Relaxed structures from a DFT study of Si on C's site near the interface of SiO2 on the polar faces of 4H-SiC

They can include metastable forms and reference structures, such as a clean host or a free molecule. Learned potentials proposed many of the starting structures, and made any amorphous part.

A periodic cell (C90H8O63Si121, charge +1, net moment 1 μB), relaxed in r2SCAN:
282
Lattice="11.0972 0 0 -0.4268 11.089 0 -0.8096 0.6209 25.9901" pbc="T T T"
C 4.104 4.607 0.37
C 3.187 7.688 0.504
C 4.939 1.647 0.618
C 0.945 5.292 0.563
C 10.851 0.124 0.745
C 7.954 1.051 0.719
C 1.886 2.391 0.737
C 6.157 6.875 0.655
C 8.281 9.036 0.686
C 2.323 10.576 0.718
C 10.002 3.059 0.753
C 7.035 3.9 0.761
Si 2.743 5.862 0.756
C 9.181 6.074 0.788
C 0.186 8.304 0.778
C 5.309 9.832 0.756
Si 3.628 2.903 1.19
Si 5.738 5.144 1.246
Si 7.037 10.335 1.247
Si 6.594 2.187 1.336
Si 0.601 3.584 1.341
Si 7.852 7.332 1.326
Si 4.884 8.1 1.286
Si 1.901 8.833 1.289
Si 4.038 11.055 1.333
Si 1.46 0.67 1.354
Si 8.74 4.324 1.371
Si -0.215 6.591 1.375
Si 9.984 9.513 1.357
Si 9.628 1.375 1.471
Si 2.752 5.824 2.978
C 3.636 2.857 3.143
C 1.465 0.684 3.242
C 6.59 2.164 3.226
C 0.561 3.561 3.239
C 8.745 4.358 3.248
C 5.764 5.109 3.171
C 7.866 7.33 3.216
C 4.928 8.135 3.193
C 1.906 8.858 3.206
C 10 9.53 3.246
C 7.045 10.337 3.173
C 4.044 11.034 3.22
C 9.581 1.382 3.311
C -0.251 6.574 3.254
Si 3.193 1.153 3.849
Si 5.306 3.394 3.845
Si 7.466 5.597 3.847
Si 6.616 8.621 3.828
Si 6.174 0.441 3.853
Si 0.169 1.875 3.912
Si 8.293 2.637 3.884
Si 2.261 3.913 3.911
Si 10.441 4.839 3.893
Si 4.653 6.443 3.908
Si 9.553 7.824 3.877
Si 3.619 9.323 3.865
Si 0.605 10.067 3.874
Si 8.72 10.762 3.89
Si 1.338 7.251 3.957
C 6.17 0.424 5.748
C 5.307 3.391 5.747
C 7.446 5.6 5.74
C 6.594 8.579 5.731
C 3.185 1.171 5.755
C 0.192 1.897 5.789
C 8.296 2.637 5.765
C 2.328 4.093 5.783
C 10.446 4.854 5.772
C 4.485 6.365 5.771
C 1.467 7.106 5.794
C 9.581 7.812 5.761
C 3.609 9.308 5.761
C 0.621 10.039 5.768
C 8.724 10.76 5.773
Si 1.48 0.677 6.411
Si 9.573 1.398 6.395
Si 6.585 2.143 6.384
Si 3.619 2.88 6.417
Si 0.623 3.619 6.415
Si 8.727 4.362 6.381
Si 5.744 5.109 6.389
Si 2.765 5.843 6.379
Si -0.239 6.579 6.404
Si 7.861 7.334 6.37
Si 4.896 8.09 6.404
Si 1.911 8.828 6.423
Si 10.008 9.539 6.404
Si 7.017 10.289 6.404
Si 4.042 11.032 6.4
C 7.861 7.338 8.242
C 1.478 0.677 8.297
C 9.575 1.397 8.264
C 6.581 2.132 8.265
C 3.616 2.886 8.303
C 0.635 3.63 8.28
C 8.729 4.362 8.255
C 5.73 5.115 8.26
C 2.758 5.848 8.276
C -0.22 6.587 8.265
C 4.889 8.077 8.285
C 1.907 8.81 8.298
C 10.011 9.541 8.284
C 7.014 10.287 8.292
C 4.036 11.028 8.294
Si 9.155 6.117 8.848
Si 7.874 0.923 8.931
Si 1.908 2.405 8.945
Si 10.032 3.109 8.873
Si 6.994 3.86 8.858
Si 4.034 4.613 8.934
Si 1.05 5.351 8.928
Si 6.165 6.838 8.909
Si 3.189 7.573 8.933
Si 0.195 8.309 8.92
Si 8.295 9.053 8.917
Si 5.311 9.795 8.943
Si 2.333 10.535 8.936
Si -0.666 11.273 8.922
Si 4.887 1.656 8.96
C 10.047 3.099 10.729
C 6.984 3.852 10.705
C 9.158 6.123 10.692
C 7.877 0.927 10.838
C 1.906 2.414 10.844
C 4.036 4.615 10.836
C 1.051 5.348 10.832
C 6.166 6.835 10.8
C 3.192 7.573 10.833
C 0.191 8.301 10.804
C 8.295 9.05 10.809
C 5.309 9.791 10.841
C 2.326 10.532 10.817
C -0.669 11.28 10.811
C 4.881 1.655 10.882
Si 8.729 4.359 11.129
Si 1.47 0.68 11.43
Si 5.77 5.097 11.412
Si -0.26 6.566 11.419
Si 7.88 7.305 11.412
Si 1.895 8.805 11.438
Si 10.011 9.549 11.418
Si 9.585 1.43 11.476
Si 6.606 2.167 11.475
Si 3.6 2.906 11.519
Si 0.601 3.626 11.477
Si 2.763 5.849 11.476
Si 4.901 8.066 11.484
Si 7.02 10.284 11.461
Si 4.021 11.004 11.5
C 8.736 4.343 12.851
C 1.475 0.681 13.283
C 5.814 5.083 13.289
C -0.287 6.538 13.317
C 7.899 7.275 13.305
C 1.876 8.8 13.308
C 10.015 9.563 13.284
C 7.02 10.283 13.346
C 6.618 2.179 13.404
C 0.563 3.63 13.425
C 2.781 5.863 13.377
C 4.918 8.058 13.423
C 4.017 10.983 13.414
C 9.583 1.456 13.451
C 3.582 2.924 13.475
Si 7.634 5.442 13.826
Si 8.354 2.883 13.91
Si 10.194 4.797 13.877
Si 4.552 6.301 13.947
Si 1.419 7.077 13.918
Si 9.595 7.82 13.872
Si 0.616 10.049 13.907
Si 6.166 0.428 13.982
Si 3.163 1.15 13.981
Si 0.225 1.878 14.015
Si 5.346 3.415 13.985
Si 6.661 8.53 13.987
Si 8.728 10.781 13.955
Si 2.246 4.198 14.059
Si 3.554 9.219 14.05
C 8.718 4.412 15.175
H 1.256 7.152 15.364
O 9.538 7.953 15.501
O 6.041 0.423 15.595
O 2.961 1.032 15.611
O 5.504 3.623 15.616
O 4.788 6.162 15.575
O 6.988 8.567 15.618
O 0.671 10.217 15.552
O 8.732 10.525 15.586
O 0.433 1.665 15.674
O 1.991 4.478 15.672
O 3.32 8.939 15.663
Si 1.535 0.549 16.243
Si 8.486 9.013 16.157
H 8.698 4.453 16.261
Si 5.179 4.911 16.546
H 10.405 1.746 17.108
Si 2.39 5.126 17.112
O 2.431 6.742 17.109
Si 3.08 8.234 17.122
Si 6.223 0.731 17.156
O 7.446 1.775 17.301
O 3.871 4.565 17.43
O 6.271 5.273 17.674
O 8.756 8.959 17.723
O 4.889 1.427 17.772
O 4.551 8.154 17.772
O 1.231 11.505 17.841
O 6.097 10.386 17.863
O 10.009 1.511 17.959
O 2.101 9.102 18.076
O 1.482 4.559 18.325
Si 8.599 2.142 18.375
O 8.721 3.763 18.508
Si 5.582 9.046 18.625
O 8.949 6.469 18.694
Si 8.39 7.972 18.947
Si 1.477 10.318 18.946
O 6.778 8.048 19.053
Si 4.556 2.197 19.163
O 2.991 2.581 19.276
Si 5.883 5.024 19.271
O 5.488 3.467 19.427
Si 8.702 5.064 19.476
Si 1.873 3.675 19.641
O 0.052 10.005 19.63
O 8.137 1.442 19.763
H 4.834 5.918 19.752
O 4.831 9.538 19.952
O 7.234 5.214 20.145
O 0.523 2.964 20.19
O 2.489 10.652 20.189
O 4.952 1.149 20.323
O 9.049 8.563 20.287
O 9.808 4.853 20.632
Si 4.049 10.739 20.667
Si 10.086 9.686 20.801
O 2.421 4.634 20.86
Si 8.657 1.153 21.258
Si -0.523 3.579 21.277
O 9.242 10.976 21.295
O 9.509 2.46 21.717
O 1.034 6.678 21.749
O -0.216 9.039 22.061
O 7.346 0.912 22.2
Si 1.637 5.224 22.151
O 4.54 10.6 22.21
O 0.398 4.198 22.486
Si 0.18 7.639 22.729
Si 5.624 11.481 23.042
O 9.919 6.831 23.162
O 2.55 5.469 23.473
O 5.188 1.492 23.816
O 1.157 7.923 24.013
O 4.246 3.688 24.135
O 8.712 4.468 24.051
O 5.113 6.028 24.228
O 3.962 8.235 24.196
O 6.704 8.259 24.247
O 2.378 10.191 24.222
O 9.73 2.055 24.304
O 8.729 10.383 24.323
O 6.178 10.655 24.307
O -0.004 11.294 24.304
O 2.604 1.664 24.361
Si 9.493 5.879 24.388
Si 3.758 5.147 24.501
Si 4.096 2.214 24.713
Si 2.463 8.642 24.657
Si 5.332 7.543 24.76
Si 7.337 9.677 24.817
Si 1.499 11.374 24.855
Si 9.627 11.654 24.864
Si 8.749 3.14 25.013
O -0.21 5.561 25.182
O 7.402 2.161 25.312
O 8.518 6.781 25.329
H 0.991 3.023 25.631
H 6.263 4.497 25.656
H -0.649 8.887 25.671
H 4.477 10.476 25.653

A periodic cell (C90H8O63Si121), relaxed in r2SCAN:
282
Lattice="11.0972 0 0 -0.4268 11.089 0 -0.8096 0.6209 25.9901" pbc="T T T"
C 4.173 4.641 0.342
C 3.272 7.772 0.495
C 4.972 1.677 0.621
Si 2.914 5.969 0.597
C 7.971 1.053 0.748
C 1.921 2.432 0.675
C 6.223 6.895 0.655
C 8.32 9.055 0.701
C 2.348 10.626 0.715
C 10.876 0.153 0.757
C 9.988 3.061 0.754
C 7.08 3.922 0.768
C 9.32 6.064 0.822
C 0.222 8.333 0.809
C 5.35 9.873 0.759
Si 0.647 3.767 0.972
Si 3.64 2.925 1.186
Si 5.797 5.163 1.247
C 1.366 5.527 1.31
Si 7.931 7.337 1.34
Si 4.952 8.145 1.287
Si 1.926 8.887 1.303
Si 7.069 10.353 1.274
Si 4.064 11.085 1.341
Si 1.473 0.737 1.359
Si 6.625 2.208 1.352
Si 8.787 4.332 1.401
Si 10.014 9.545 1.383
Si 9.65 1.405 1.492
Si -0.121 6.656 1.534
Si 2.527 5.814 2.914
C 3.633 2.859 3.133
C 1.457 0.725 3.242
C 6.589 2.179 3.235
C 0.536 3.58 3.208
C 5.76 5.121 3.156
C 7.846 7.352 3.225
C 4.894 8.13 3.176
C 1.883 8.914 3.215
C 7.033 10.338 3.191
C 4.044 11.044 3.222
C 9.568 1.397 3.326
C 8.739 4.378 3.27
C 9.987 9.563 3.265
C -0.329 6.655 3.363
Si 3.189 1.169 3.837
Si 5.296 3.402 3.83
Si 7.455 5.612 3.846
Si 4.572 6.405 3.786
Si 6.587 8.615 3.826
Si 6.169 0.454 3.854
Si 0.161 1.932 3.893
Si 8.292 2.658 3.89
Si 2.23 3.887 3.884
Si 10.452 4.852 3.893
Si 9.513 7.862 3.919
Si 3.598 9.336 3.853
Si 0.598 10.109 3.871
Si 8.71 10.783 3.9
Si 1.311 7.29 3.974
C 5.291 3.401 5.736
C 7.423 5.619 5.742
C 4.43 6.363 5.692
C 6.565 8.588 5.731
C 6.154 0.439 5.75
C 3.171 1.187 5.75
C 0.173 1.911 5.791
C 8.28 2.655 5.773
C 2.312 4.105 5.773
C 10.429 4.876 5.786
C 1.446 7.133 5.819
C 9.544 7.846 5.797
C 3.587 9.324 5.754
C 0.601 10.062 5.774
C 8.702 10.778 5.784
Si 1.459 0.698 6.403
Si 9.56 1.416 6.392
Si 6.57 2.16 6.376
Si 3.598 2.898 6.403
Si 0.604 3.635 6.402
Si 8.713 4.384 6.377
Si 5.71 5.126 6.352
Si 2.729 5.857 6.355
Si -0.262 6.607 6.403
Si 7.834 7.352 6.375
Si 4.861 8.09 6.365
Si 1.886 8.847 6.423
Si 9.988 9.564 6.412
Si 6.996 10.299 6.398
Si 4.022 11.046 6.389
C 5.704 5.131 8.239
C 1.462 0.693 8.298
C 9.557 1.411 8.267
C 6.563 2.146 8.262
C 3.599 2.898 8.298
C 0.618 3.643 8.278
C 8.709 4.378 8.258
C 2.738 5.859 8.268
C -0.241 6.604 8.272
C 7.837 7.351 8.25
C 4.864 8.079 8.262
C 1.889 8.829 8.302
C 9.993 9.56 8.295
C 6.994 10.297 8.291
C 4.017 11.039 8.29
Si 6.972 3.877 8.842
Si 9.136 6.131 8.845
Si 7.856 0.936 8.923
Si 4.868 1.668 8.949
Si 1.89 2.42 8.937
Si 10.015 3.124 8.867
Si 4.012 4.626 8.918
Si 1.031 5.364 8.917
Si 6.141 6.848 8.895
Si 3.167 7.582 8.919
Si 0.177 8.324 8.918
Si 8.277 9.065 8.913
Si 5.289 9.8 8.926
Si 2.315 10.55 8.932
Si -0.682 11.289 8.921
C 10.03 3.11 10.728
C 6.965 3.864 10.696
C 9.14 6.133 10.693
C 7.861 0.936 10.836
C 1.89 2.424 10.843
C 4.019 4.624 10.829
C 1.034 5.358 10.829
C 6.146 6.843 10.793
C 3.175 7.581 10.827
C 0.175 8.312 10.807
C 8.279 9.059 10.808
C 5.292 9.796 10.833
C 2.311 10.542 10.818
C -0.684 11.291 10.814
C 4.865 1.663 10.877
Si 8.711 4.368 11.121
Si 1.456 0.691 11.428
Si 5.752 5.106 11.401
Si -0.275 6.575 11.411
Si 7.862 7.313 11.403
Si 1.88 8.814 11.431
Si 9.996 9.559 11.413
Si 9.569 1.44 11.47
Si 6.589 2.178 11.463
Si 3.585 2.914 11.509
Si 0.585 3.636 11.47
Si 2.747 5.858 11.465
Si 4.883 8.073 11.474
Si 7.004 10.292 11.452
Si 4.005 11.012 11.491
C 8.72 4.348 12.845
C 1.462 0.687 13.285
C 5.799 5.089 13.283
C -0.301 6.543 13.313
C 7.884 7.281 13.3
C 1.864 8.806 13.307
C 10 9.569 13.284
C 7.007 10.287 13.341
C 6.605 2.185 13.397
C 0.549 3.635 13.426
C 2.768 5.869 13.372
C 4.905 8.063 13.418
C 4.005 10.989 13.412
C 9.569 1.462 13.454
C 3.569 2.928 13.473
Si 7.619 5.448 13.818
Si 8.339 2.889 13.904
Si 10.178 4.803 13.871
Si 4.54 6.307 13.938
Si 1.405 7.082 13.912
Si 9.581 7.824 13.863
Si 0.603 10.053 13.903
Si 6.155 0.434 13.972
Si 3.15 1.155 13.98
Si 0.213 1.882 14.015
Si 5.332 3.42 13.976
Si 2.235 4.202 14.049
Si 6.648 8.535 13.981
Si 3.543 9.224 14.044
Si 8.714 10.786 13.953
C 8.701 4.419 15.17
H 1.245 7.155 15.359
O 9.527 7.951 15.495
O 6.05 0.422 15.587
O 2.949 1.029 15.615
O 5.497 3.625 15.609
O 4.783 6.166 15.568
O 6.978 8.566 15.616
O 0.66 10.213 15.551
O 8.719 10.522 15.587
O 0.426 1.663 15.677
O 1.994 4.477 15.667
O 3.317 8.945 15.662
Si 1.525 0.542 16.245
Si 8.477 9.009 16.153
H 8.682 4.459 16.256
Si 5.181 4.916 16.535
Si 6.238 0.711 17.147
H 10.407 1.733 17.085
Si 2.395 5.128 17.102
O 2.43 6.743 17.102
Si 3.088 8.231 17.115
O 7.455 1.759 17.313
O 3.877 4.575 17.428
O 6.279 5.271 17.662
O 8.76 8.939 17.72
O 4.9 1.394 17.766
O 4.563 8.139 17.76
O 6.12 10.363 17.845
O 1.216 11.479 17.847
O 10.023 1.491 17.941
O 2.12 9.093 18.085
O 1.489 4.554 18.312
Si 8.617 2.112 18.381
O 8.732 3.733 18.521
Si 5.596 9.03 18.611
O 8.959 6.443 18.692
Si 8.402 7.949 18.944
Si 1.487 10.301 18.958
Si 4.568 2.179 19.148
O 6.788 8.03 19.051
O 3.001 2.558 19.234
Si 5.895 5.011 19.258
O 5.498 3.453 19.4
Si 8.716 5.039 19.483
Si 1.891 3.655 19.614
H 4.848 5.903 19.747
O 0.084 9.957 19.674
O 8.179 1.39 19.765
O 4.841 9.535 19.93
O 7.243 5.194 20.138
O 0.54 2.947 20.155
O 2.509 10.652 20.189
O 4.966 1.147 20.321
O 9.065 8.527 20.287
O 9.822 4.828 20.637
Si 4.072 10.733 20.662
O 2.467 4.596 20.831
Si -0.987 9.625 20.838
Si 8.696 1.111 21.266
Si -0.491 3.551 21.264
O 9.272 10.924 21.32
O 9.556 2.419 21.701
O 1.116 6.648 21.749
Si 1.696 5.179 22.135
O -0.221 8.944 22.101
O 7.374 0.89 22.195
O 4.578 10.58 22.194
O 0.455 4.156 22.455
Si 0.266 7.569 22.776
Si 5.656 11.455 23.045
O 10.109 6.682 23.293
O 2.62 5.404 23.45
O 5.205 1.454 23.811
O 8.61 4.44 24.041
O 1.291 7.901 24.013
O 4.378 3.694 24.148
O 5.159 6.07 24.192
O 4.059 8.31 24.201
O 2.393 10.241 24.197
O 2.654 1.705 24.348
O 9.689 2.055 24.303
O 6.81 8.239 24.271
O 8.78 10.391 24.336
O 6.216 10.616 24.292
O 0.024 11.364 24.3
Si 3.844 5.146 24.481
Si 9.6 5.701 24.477
Si 2.555 8.709 24.645
Si 4.154 2.223 24.724
Si 5.409 7.566 24.766
Si 7.398 9.679 24.838
Si 10.076 0.594 24.884
Si 1.525 11.428 24.858
Si 8.694 3.13 25.022
O 7.367 2.135 25.326
O -0.263 5.067 25.29
O 8.684 6.729 25.375
H 1.123 2.966 25.572
H 6.32 4.512 25.665
H -0.654 8.853 25.709
H 4.527 10.516 25.657

A periodic cell (C90H8O63Si121, charge +2), relaxed in HSE06:
282
Lattice="11.0972 0 0 -0.4268 11.089 0 -0.8096 0.6209 25.9901" pbc="T T T"
C 3.904 4.584 0.13
C 4.921 1.666 0.608
C 1.828 2.411 0.749
C 6.134 6.877 0.718
C 8.262 9.051 0.725
C 10.822 0.148 0.782
C 7.942 1.081 0.765
C 9.998 3.113 0.776
C 6.97 3.931 0.76
C 9.26 6.063 0.802
C 5.295 9.857 0.782
C 2.298 10.621 0.769
C 3.156 7.664 0.899
C 0.182 8.337 0.865
Si 3.58 2.922 1.109
Si 5.63 5.165 1.233
C 1.218 5.452 1.17
Si 7.867 7.327 1.338
Si 7.025 10.358 1.292
Si 1.418 0.706 1.394
Si 6.566 2.211 1.358
Si 0.602 3.659 1.403
Si 8.704 4.356 1.391
Si 4.901 8.142 1.392
Si 1.86 8.932 1.435
Si 9.956 9.542 1.417
Si 4.019 11.089 1.358
Si 9.618 1.415 1.513
Si -0.204 6.638 1.525
Si 2.602 6.267 2.185
C 3.606 2.955 3.093
C 6.565 2.19 3.235
C 5.712 5.117 3.15
C 7.828 7.358 3.224
C 7.001 10.353 3.202
C 4.016 11.088 3.235
C 1.422 0.759 3.27
C 9.568 1.447 3.342
C 0.581 3.68 3.282
C 8.714 4.399 3.259
C 4.846 8.127 3.25
C 1.836 8.992 3.296
C 9.953 9.589 3.289
C -0.337 6.668 3.354
Si 5.293 3.417 3.839
Si 7.421 5.631 3.845
Si 4.517 6.361 3.807
Si 6.147 0.472 3.874
Si 3.152 1.202 3.859
Si 8.265 2.683 3.901
Si 2.282 3.93 3.908
Si 10.398 4.924 3.927
Si 1.344 7.278 3.876
Si 9.5 7.881 3.93
Si 6.571 8.618 3.861
Si 3.565 9.377 3.902
Si 0.549 10.143 3.932
Si 8.683 10.808 3.921
Si 0.157 1.944 3.954
C 5.282 3.416 5.73
C 2.317 4.157 5.729
C 7.404 5.637 5.733
C 4.411 6.371 5.69
C 6.562 8.606 5.744
C 6.14 0.457 5.756
C 3.154 1.218 5.754
C 0.165 1.945 5.81
C 8.265 2.677 5.772
C 10.407 4.9 5.786
C 1.459 7.131 5.751
C 9.538 7.865 5.796
C 3.576 9.353 5.774
C 0.577 10.091 5.805
C 8.687 10.805 5.79
Si 1.449 0.719 6.433
Si 9.54 1.439 6.407
Si 6.56 2.173 6.388
Si 3.606 2.92 6.41
Si 0.585 3.673 6.406
Si 8.689 4.403 6.387
Si 5.7 5.142 6.361
Si 2.726 5.901 6.375
Si -0.258 6.634 6.39
Si 7.828 7.368 6.385
Si 4.854 8.112 6.373
Si 1.873 8.858 6.413
Si 9.969 9.585 6.432
Si 6.984 10.319 6.415
Si 4.013 11.07 6.408
C 5.698 5.149 8.232
C 7.832 7.367 8.246
C 1.456 0.714 8.304
C 9.55 1.43 8.266
C 6.556 2.163 8.259
C 3.59 2.922 8.286
C 0.623 3.67 8.263
C 8.704 4.397 8.251
C 2.733 5.878 8.261
C -0.237 6.625 8.252
C 4.859 8.095 8.257
C 1.88 8.839 8.286
C 9.982 9.577 8.299
C 6.987 10.316 8.293
C 4.009 11.06 8.29
Si 6.967 3.893 8.842
Si 9.137 6.152 8.838
Si -0.263 0.217 8.929
Si 7.85 0.953 8.932
Si 1.887 2.439 8.941
Si 10.013 3.142 8.861
Si 4.01 4.646 8.921
Si 1.028 5.388 8.919
Si 6.138 6.865 8.898
Si 3.164 7.604 8.92
Si 0.171 8.342 8.919
Si 8.27 9.081 8.921
Si 5.284 9.818 8.931
Si 2.308 10.562 8.932
Si 4.863 1.686 8.954
C 10.035 3.122 10.711
C 6.964 3.877 10.684
C 9.145 6.15 10.676
C 7.86 0.951 10.831
C 1.891 2.441 10.833
C 4.02 4.638 10.816
C 1.036 5.373 10.816
C 6.147 6.858 10.784
C 3.177 7.597 10.815
C 0.176 8.326 10.797
C 8.277 9.073 10.803
C 5.291 9.811 10.826
C 2.31 10.554 10.808
C -0.687 11.306 10.809
C 4.863 1.679 10.867
Si 8.714 4.383 11.1
Si 1.455 0.705 11.419
Si 5.754 5.12 11.393
Si -0.273 6.589 11.405
Si 7.865 7.326 11.398
Si 1.882 8.827 11.427
Si 9.995 9.571 11.408
Si 9.569 1.454 11.471
Si 6.589 2.192 11.46
Si 3.586 2.928 11.505
Si 0.585 3.651 11.464
Si 2.75 5.874 11.453
Si 4.886 8.087 11.472
Si 7.005 10.305 11.451
Si 4.005 11.025 11.489
C 8.726 4.356 12.819
C 1.466 0.698 13.27
C 5.807 5.1 13.265
C 2.777 5.882 13.346
C -0.294 6.55 13.297
C 7.891 7.287 13.285
C 1.872 8.815 13.296
C 10.006 9.577 13.271
C 7.013 10.296 13.333
C 9.571 1.471 13.442
C 6.609 2.196 13.383
C 0.551 3.645 13.406
C 4.913 8.075 13.405
C 4.009 11 13.403
C 3.573 2.939 13.454
Si 10.182 4.812 13.848
Si 7.627 5.455 13.796
Si 8.344 2.901 13.882
Si 4.548 6.317 13.921
Si 1.413 7.089 13.896
Si 9.588 7.831 13.85
Si 0.609 10.062 13.887
Si 8.72 10.789 13.948
Si 6.162 0.443 13.962
Si 3.151 1.165 13.969
Si 0.217 1.891 14.001
Si 5.338 3.433 13.96
Si 2.242 4.215 14.018
Si 6.66 8.543 13.973
Si 3.552 9.232 14.038
C 8.708 4.426 15.135
H 1.259 7.156 15.344
O 4.792 6.174 15.547
O 9.543 7.949 15.478
O 0.667 10.22 15.528
O 6.067 0.426 15.574
O 2.946 1.039 15.599
O 5.506 3.641 15.587
O 2.008 4.5 15.624
O 7 8.564 15.601
O 8.732 10.514 15.576
O 0.429 1.667 15.657
O 3.348 8.947 15.655
Si 8.496 9.001 16.146
Si 1.524 0.544 16.225
H 8.692 4.466 16.22
Si 5.188 4.927 16.515
Si 6.253 0.699 17.136
H 10.418 1.748 17.05
Si 2.408 5.146 17.054
O 2.451 6.758 17.082
Si 3.121 8.237 17.11
O 7.47 1.737 17.318
O 3.881 4.589 17.4
O 6.279 5.279 17.649
O 8.788 8.915 17.715
O 4.92 1.384 17.756
O 4.583 8.152 17.789
O 6.132 10.356 17.836
O 1.205 11.46 17.827
O 10.048 1.501 17.908
O 2.141 9.089 18.075
O 1.478 4.546 18.232
Si 8.639 2.087 18.367
O 8.725 3.707 18.525
Si 5.629 9.037 18.631
O 8.969 6.426 18.706
Si 1.516 10.299 18.936
Si 8.446 7.943 18.957
Si 4.58 2.181 19.121
O 6.838 8.067 19.098
O 3.008 2.545 19.184
Si 5.889 5.018 19.238
O 5.483 3.466 19.384
Si 1.89 3.64 19.511
Si 8.703 5.017 19.471
H 4.853 5.918 19.735
O 0.153 9.938 19.728
O 8.247 1.331 19.753
O 4.896 9.559 19.959
O 0.547 2.928 20.065
O 7.235 5.184 20.127
O 2.542 10.668 20.153
O 4.981 1.17 20.313
O 9.174 8.473 20.304
O 9.806 4.781 20.632
Si 4.088 10.756 20.642
O 2.461 4.624 20.708
Si -0.915 9.593 20.873
Si -0.477 3.496 21.185
Si 8.742 1.052 21.252
O 9.314 10.861 21.366
O 9.614 2.354 21.689
O 1.154 6.642 21.82
Si 1.721 5.122 22.037
O 7.416 0.83 22.183
O -0.117 8.932 22.192
O 4.528 10.626 22.203
O 0.496 4.105 22.353
Si 0.206 7.486 22.772
Si 5.683 11.425 23.016
O 9.95 6.733 23.174
O 2.648 5.332 23.352
O 5.343 1.438 23.88
O 4.307 3.574 24.058
O 8.682 4.412 24.064
O 5.152 6.002 24.22
O 6.189 10.508 24.236
O 2.768 1.392 24.316
O 9.686 2.034 24.324
O -0.016 11.366 24.338
Si 3.846 5.041 24.405
Si 9.628 5.697 24.373
O 1.23 7.383 24.418
O 6.765 8.147 24.389
O 3.909 8.168 24.42
O 2.036 9.843 24.407
O 8.749 10.348 24.389
Si 4.172 2.118 24.701
O 0.048 5.149 24.775
Si 5.344 7.49 24.85
Si 7.357 9.63 24.863
Si 1.467 11.269 24.916
Si 9.608 11.653 24.909
Si 2.442 8.434 25.025
Si 8.729 3.111 25.053
O 7.399 2.153 25.379
O 8.854 6.688 25.403
Si 1.259 5.937 25.568
H 0.883 2.998 25.65
H 6.237 4.498 25.66
H 4.484 10.465 25.677
H -0.655 8.907 25.762
